Relaxed structures from a DFT study of one K atom on free-standing monolayer 1H-WSe2 with one Se vacancy in the upper face

They can include metastable forms and reference structures, such as a clean host or a free molecule. Learned potentials proposed many of the starting structures, and made any amorphous part.

A slab (KSe53W27, net moment 1 μB), relaxed in r2SCAN+rVV10:
81
Lattice="14.8463 8.5715 0 -14.8463 8.5715 0 0 0 17" pbc="T T F"
Se -0.024 0.013 5.992
Se -1.669 2.907 6.121
Se 11.544 8.606 6.144
Se 1.66 14.281 6.122
Se 1.65 2.846 6.17
Se -4.956 2.886 6.193
Se 4.944 2.878 6.213
Se -9.883 5.731 6.183
Se -6.597 5.744 6.209
Se -3.307 5.748 6.202
Se 3.299 5.722 6.214
Se 6.596 5.733 6.222
Se 9.898 5.737 6.195
Se 0.002 5.75 6.187
Se -11.571 8.611 6.164
Se -8.26 8.604 6.212
Se -4.954 8.604 6.221
Se -1.654 8.602 6.211
Se 1.654 8.592 6.212
Se 4.951 8.584 6.221
Se 8.25 8.594 6.206
Se 0 11.445 6.197
Se 3.301 11.441 6.203
Se 6.601 11.444 6.208
Se -6.602 11.453 6.222
Se -3.296 11.457 6.208
Se -1.635 14.308 6.152
W -1.56 0.994 7.72
W 0.075 15.346 7.727
W 1.506 0.877 7.77
W -3.293 3.823 7.847
W -0.016 3.813 7.814
W -11.568 6.686 7.812
W 11.577 6.711 7.819
W 9.918 9.556 7.849
W -6.597 3.835 7.87
W 3.282 3.803 7.867
W 6.591 3.828 7.886
W -8.257 6.692 7.868
W -4.949 6.692 7.879
W -1.649 6.687 7.865
W 1.647 6.68 7.871
W 4.943 6.678 7.887
W 8.26 6.692 7.874
W -9.931 9.545 7.866
W -6.61 9.549 7.886
W 0.003 9.549 7.873
W 3.3 9.546 7.88
W 6.606 9.542 7.88
W -3.298 9.558 7.882
W -4.941 12.414 7.875
W -1.631 12.421 7.852
W 1.645 12.418 7.85
W 4.946 12.406 7.864
Se -1.605 2.814 9.48
Se 1.571 2.772 9.475
Se -4.934 2.877 9.523
Se 4.925 2.866 9.542
Se -6.606 5.739 9.537
Se -3.291 5.72 9.529
Se -0.004 5.702 9.513
Se 3.28 5.708 9.541
Se 6.607 5.738 9.546
Se -9.927 5.751 9.511
Se 9.942 5.764 9.518
Se -11.672 8.573 9.479
Se -8.282 8.593 9.539
Se -4.95 8.599 9.546
Se -1.646 8.591 9.538
Se 1.647 8.588 9.54
Se 4.951 8.591 9.546
Se 8.281 8.599 9.534
Se 11.669 8.621 9.454
Se -6.594 11.459 9.547
Se -3.278 11.481 9.536
Se 0.005 11.469 9.526
Se 3.289 11.47 9.53
Se 6.597 11.456 9.535
Se -1.562 14.411 9.453
Se 1.622 14.385 9.484
K 14.784 8.578 11.008

A slab (KSe53W27, net moment 1 μB), relaxed in r2SCAN+rVV10:
81
Lattice="14.8463 8.5715 0 -14.8463 8.5715 0 0 0 17" pbc="T T F"
K 13.068 9.549 5.498
Se 0.001 17.099 7.939
Se 1.657 2.815 8.115
Se -1.668 2.887 8.083
Se 0.005 5.725 8.136
Se -11.576 8.58 8.124
Se 11.541 8.563 8.116
Se 0 11.404 8.143
Se 9.884 11.423 8.146
Se 1.661 14.239 8.07
Se -4.955 14.267 8.148
Se -1.644 14.254 8.086
Se 4.955 14.271 8.141
Se -6.604 5.71 8.166
Se -3.312 5.717 8.156
Se 3.302 5.693 8.165
Se 6.595 5.698 8.177
Se -8.264 8.565 8.168
Se -4.962 8.566 8.176
Se -1.657 8.565 8.163
Se 1.656 8.56 8.163
Se 4.951 8.552 8.177
Se 8.244 8.557 8.161
Se -9.9 11.414 8.166
Se -6.608 11.414 8.176
Se -3.306 11.412 8.157
Se 3.303 11.405 8.155
Se 6.596 11.411 8.166
W 1.49 0.869 9.726
W -1.523 0.964 9.672
W 0.049 15.285 9.666
W -3.297 3.79 9.799
W -0.006 3.786 9.761
W 3.281 3.773 9.815
W 1.648 6.649 9.821
W 4.943 6.646 9.84
W -8.263 6.657 9.825
W -4.953 6.656 9.834
W -1.65 6.651 9.816
W 8.26 6.656 9.828
W -9.933 9.511 9.819
W -6.615 9.511 9.842
W -3.303 9.518 9.833
W 0.001 9.513 9.822
W 3.299 9.514 9.834
W 6.606 9.508 9.836
W 9.912 9.522 9.801
W -8.258 12.364 9.84
W -4.945 12.375 9.826
W -1.637 12.38 9.795
W 1.643 12.381 9.797
W 4.942 12.373 9.819
W 8.248 12.371 9.824
W -3.262 15.226 9.769
W 3.266 15.227 9.766
Se 1.57 2.743 11.429
Se -1.594 2.772 11.427
Se -11.692 8.552 11.426
Se 11.694 8.585 11.387
Se -1.561 14.365 11.404
Se 1.598 14.354 11.428
Se -6.61 5.702 11.494
Se -3.29 5.681 11.482
Se -0.002 5.667 11.464
Se 3.279 5.673 11.493
Se 6.606 5.703 11.5
Se -8.29 8.558 11.496
Se -4.954 8.562 11.502
Se -1.648 8.555 11.489
Se 1.645 8.555 11.492
Se 4.95 8.558 11.502
Se 8.285 8.564 11.49
Se -9.928 11.402 11.495
Se -6.597 11.422 11.502
Se -3.279 11.443 11.486
Se 0 11.436 11.473
Se 3.282 11.439 11.484
Se 6.594 11.423 11.491
Se 9.916 11.409 11.477
Se -4.9 14.298 11.471
Se 4.905 14.293 11.467

A slab (KSe53W27, net moment 1 μB), relaxed in r2SCAN+rVV10:
81
Lattice="14.8463 8.5715 0 -14.8463 8.5715 0 0 0 17" pbc="T T F"
K -13.009 7.525 5.497
Se 0.003 0.003 7.937
Se -1.658 2.837 8.12
Se 1.667 2.893 8.073
Se 4.96 2.878 8.149
Se -9.895 5.722 8.146
Se -0.005 5.739 8.138
Se 9.883 5.72 8.14
Se -11.542 8.611 8.117
Se 11.571 8.603 8.122
Se -0.006 11.42 8.146
Se -1.667 14.264 8.07
Se 1.632 14.269 8.11
Se -4.947 2.865 8.166
Se -6.595 5.72 8.176
Se -3.301 5.712 8.166
Se 3.306 5.732 8.158
Se 6.598 5.73 8.167
Se -8.243 8.582 8.16
Se -4.951 8.572 8.177
Se -1.657 8.577 8.166
Se 1.653 8.582 8.165
Se 4.956 8.584 8.177
Se 8.258 8.587 8.167
Se -6.6 11.433 8.167
Se -3.306 11.426 8.157
Se 3.302 11.43 8.158
Se 6.604 11.435 8.176
W -1.498 0.883 9.727
W 1.529 0.99 9.677
W -0.075 15.324 9.67
W -6.592 3.814 9.839
W -3.284 3.793 9.818
W 0.011 3.799 9.764
W 3.287 3.806 9.801
W 6.596 3.822 9.827
W -11.58 6.692 9.77
W -8.261 6.68 9.825
W -4.944 6.666 9.841
W -1.649 6.666 9.824
W 1.646 6.67 9.819
W 4.948 6.675 9.836
W 8.257 6.679 9.826
W -9.908 9.547 9.803
W -6.606 9.529 9.836
W -3.3 9.533 9.835
W -0.004 9.532 9.825
W 3.299 9.539 9.835
W 6.61 9.532 9.841
W 9.928 9.532 9.818
W -4.945 12.395 9.82
W -1.645 12.404 9.798
W 1.633 12.39 9.8
W 4.939 12.398 9.824
W -3.274 15.247 9.764
Se -1.573 2.759 11.43
Se 1.593 2.791 11.436
Se -11.687 8.613 11.393
Se 11.683 8.571 11.427
Se -1.608 14.379 11.432
Se 1.554 14.393 11.394
Se -4.923 2.851 11.495
Se 4.929 2.861 11.48
Se -6.609 5.724 11.499
Se -3.281 5.693 11.495
Se 0.001 5.683 11.466
Se 3.285 5.699 11.484
Se 6.606 5.725 11.496
Se 9.935 5.743 11.467
Se -9.949 5.752 11.468
Se -8.283 8.585 11.49
Se -4.951 8.579 11.503
Se -1.648 8.573 11.494
Se 1.645 8.574 11.491
Se 4.949 8.582 11.503
Se 8.284 8.58 11.496
Se -6.596 11.444 11.492
Se 6.592 11.445 11.499
Se -3.285 11.461 11.484
Se -0.005 11.456 11.477
Se 3.277 11.464 11.488

A slab (KSe53W27, net moment 1 μB), relaxed in r2SCAN+rVV10:
81
Lattice="14.8463 8.5715 0 -14.8463 8.5715 0 0 0 17" pbc="T T F"
K -0.004 2.132 5.498
Se -0.001 0.003 7.934
Se -1.681 2.848 8.113
Se 1.679 2.849 8.112
Se -0.001 5.715 8.145
Se -11.514 8.57 8.069
Se 11.512 8.57 8.07
Se -9.881 11.43 8.146
Se 9.879 11.43 8.147
Se -4.961 14.272 8.138
Se -1.62 14.291 8.12
Se 1.618 14.291 8.12
Se 4.958 14.272 8.139
Se -6.595 5.713 8.166
Se -3.304 5.717 8.159
Se 3.303 5.717 8.158
Se 6.594 5.714 8.165
Se -8.237 8.57 8.157
Se -4.943 8.572 8.177
Se -1.649 8.574 8.176
Se 1.647 8.574 8.176
Se 4.941 8.573 8.177
Se 8.235 8.57 8.157
Se -6.593 11.422 8.166
Se -3.29 11.431 8.166
Se -0.001 11.428 8.165
Se 3.287 11.431 8.166
Se 6.591 11.422 8.167
W -13.23 9.411 9.671
W 13.229 9.409 9.673
W -0.002 15.407 9.726
W -3.308 3.792 9.801
W -0.001 3.771 9.768
W 3.306 3.792 9.8
W -11.56 6.685 9.763
W -8.256 6.665 9.819
W -4.944 6.66 9.835
W -1.648 6.652 9.825
W 1.646 6.652 9.824
W 4.942 6.66 9.835
W 8.254 6.665 9.819
W 11.558 6.684 9.763
W -9.915 9.518 9.798
W -6.6 9.521 9.835
W -3.295 9.531 9.841
W -0.001 9.529 9.839
W 3.293 9.531 9.841
W 6.598 9.521 9.835
W 9.913 9.518 9.799
W -8.247 12.375 9.825
W -4.942 12.384 9.824
W -1.636 12.405 9.818
W 1.634 12.405 9.818
W 4.94 12.385 9.825
W 8.245 12.375 9.826
Se -1.611 2.719 11.392
Se 1.609 2.72 11.392
Se -11.643 8.561 11.432
Se 11.64 8.56 11.433
Se -1.594 14.405 11.427
Se 1.591 14.405 11.427
Se -9.934 5.734 11.466
Se -6.607 5.711 11.492
Se -3.287 5.679 11.489
Se -0.001 5.653 11.467
Se 3.285 5.679 11.489
Se 6.605 5.711 11.491
Se 9.932 5.734 11.466
Se -8.277 8.57 11.483
Se -4.948 8.569 11.502
Se -1.647 8.559 11.499
Se 1.645 8.559 11.499
Se 4.946 8.569 11.502
Se 8.274 8.57 11.484
Se -9.913 11.412 11.477
Se -6.594 11.432 11.495
Se 6.592 11.432 11.495
Se 9.91 11.412 11.478
Se -3.283 11.457 11.495
Se -0.001 11.456 11.495
Se 3.281 11.458 11.495
